Computed properties of CaSr2RhO5 (Immm)

CaSr2RhO5 was derived from BaSr2RhO5 (Immm; itself a constructed crystal) by replacing Ba by Ca.

How was it computed?
VASP relaxed the cell in r2SCAN, with PBE PAW potentials (O, Ca_sv, Sr_sv, Rh_pv), a 520 eV cutoff, Gaussian smearing of 0.1 eV. That geometry also served for the hybrid HSE06 (VASP). A copy was also relaxed with the machine-learned potential PET-MAD-S 1.6.

Computing times, on virtual CPUs of a shared Intel Xeon server
Method | k-points | One run
r2SCAN (VASP) | 9×9×9 | not given
OFR2 (VASP) | 9×9×9 | not given
HSE06 (VASP) | 8×8×8 | not given
PET-MAD-S 1.6 | n/a | under 1 s on 1 CPU
PBEsol+DMFT (w2dynamics) | 10×10×10 | 7.7 min on 8 CPUs
One run is the wall time to compute the 9-atom cell from scratch, at fixed geometry with those k-points, plus any analysis of its bands, orbitals and charges, which differs between methods. HSE06 (VASP) takes its exact exchange from every second k-point along each axis. DMFT's k-points and times are for primitive cells, which can have fewer atoms, and one run covers its bands and all the iterations of its loop.

HSE06 tends to make a metal's bands too wide and its moments too large, so a GGA is often nearer to measurement. The density of states is a broadened average over interpolated bands, and can be 20% or more from the value at the Fermi level itself. A review of the runs doubts the density of states from HSE06 (VASP), as the k-mesh, or the interpolation on it, may be too coarse.

What does the calculation predict?
Formation energy (eV/atom): r2SCAN gives −2.328
Volume per atom (Å³): r2SCAN gives 14.26, PET-MAD-S 1.6 gives 14.18
Density of states at E_F (states/eV per atom): r2SCAN gives 0.28, HSE06 gives 0.09

It has no band gap in r2SCAN, and the states at the Fermi level are mainly Rh d and O p. It has none in HSE06 either. Dynamical mean-field theory (PBEsol+DMFT in w2dynamics; U = 4.5 eV and J = 0.67 eV on Rh d; a static U of 8 eV on O p) describes the paramagnet at 600 K. Such results depend on U and J, and some true Mott insulators stay metals. The paramagnet is a Fermi liquid. It has a mass enhancement of 1.3 and no large unscreened d moment.

What is known of its stability?
At 0 K, PET-MAD-S 1.6 finds it unstable against strain.

Where are the atoms?
The crystal is orthorhombic (Immm). Its primitive cell in POSCAR format:
CaSr2RhO5
1.0
-3.7157 0 0
0 5.8447 0
1.8578 -2.9223 -5.9094
O Sr Rh Ca
5 2 1 1
Direct
0 0.5 0
0.6221 0.8718 0.2441
0.3779 0.1282 0.7559
0.6221 0.3723 0.2441
0.3779 0.6277 0.7559
0.2126 0.7126 0.4253
0.7874 0.2874 0.5747
0.5 0.5 0
0 0 0